Relaxed point defects in Co13Ir2 (P-1)

Each is one defect in a periodic cell, named by the atoms that it adds and removes. Nearby atoms may have rearranged, and its site needn't be the most stable one. Unless it was free, the lattice is the bulk crystal's, which may come from another functional.

One interstitial P atom (Co65Ir10P, net moment 128.8 μB), relaxed in r2SCAN with the lattice free:
76
Lattice="5.7749 -3.6032 6.9762 6.6446 -2.0208 -7.053 2.8582 7.7239 7.0048" pbc="T T T"
Co 5.837 -1.341 -4.753
Ir 8.091 -2.207 -3.809
Ir 7.312 0.242 -3.313
Co 5.13 -0.694 -2.348
Co 9.551 -0.629 -2.341
Co 8.777 1.738 -1.793
Co 7.332 -1.502 -1.422
Co 6.589 0.863 -0.965
Co 9.529 -2.346 -0.533
Co 4.418 0.026 -0.03
Co 8.752 0.024 -0.025
Co 7.321 -3.176 0.33
Co 11.681 -3.205 0.372
Co 3.645 2.364 0.381
Co 7.956 2.428 0.45
Co 7.387 4.872 0.819
Co 6.576 -0.852 0.854
Co 10.952 -0.861 0.868
Co 2.176 -0.832 0.882
Co 9.498 -4.071 1.265
Co 1.403 1.536 1.304
Co 5.846 1.473 1.306
Co 10.184 1.593 1.318
Co 5.413 3.734 1.363
Co 4.333 -1.697 1.747
Co 8.731 -1.691 1.756
Co 9.427 4.024 1.877
Co 3.619 0.691 2.251
Co 8.01 0.697 2.26
Co 2.766 2.932 2.637
Co 11.672 3.129 2.644
Co 10.932 -2.571 2.672
Co 6.544 -2.509 2.705
Co 7.325 3.074 2.753
P 4.248 4.54 2.869
Ir 10.224 -0.179 3.205
Ir 5.813 -0.147 3.236
Ir 6.442 5.43 3.199
Ir 8.719 -3.383 3.681
Ir 9.471 2.285 3.734
Ir 5.047 2.384 3.709
Co 12.431 -0.997 4.08
Co 3.618 -0.999 4.222
Co 8.004 -0.994 4.213
Co 8.711 4.688 4.218
Co 11.7 1.429 4.607
Co 7.277 1.396 4.7
Co 4.432 4.706 4.938
Co 10.216 -1.899 5.102
Co 10.96 3.829 5.117
Co 5.834 -1.869 5.164
Co 6.653 3.756 5.207
Co 13.852 0.558 5.548
Co 5.079 0.526 5.616
Co 9.474 0.512 5.621
Co 5.893 6.289 5.683
Co 13.126 2.989 6.003
Co 7.997 -2.704 6.055
Co 8.767 2.938 6.092
Co 11.706 -0.372 6.226
Co 4.333 2.795 6.194
Co 7.267 -0.326 6.518
Co 8.015 5.363 6.507
Co 3.427 5.433 6.776
Co 10.953 2.106 6.885
Co 5.774 -3.55 6.979
Co 6.552 2.044 6.99
Co 5.717 4.488 7.387
Co 8.75 1.181 7.836
Co 7.916 3.661 8.281
Co 6.477 0.357 8.764
Co 10.109 3.017 9.081
Co 5.765 2.756 9.229
Ir 8.007 1.874 10.278
Ir 7.22 4.344 10.699
Co 9.416 3.503 11.739
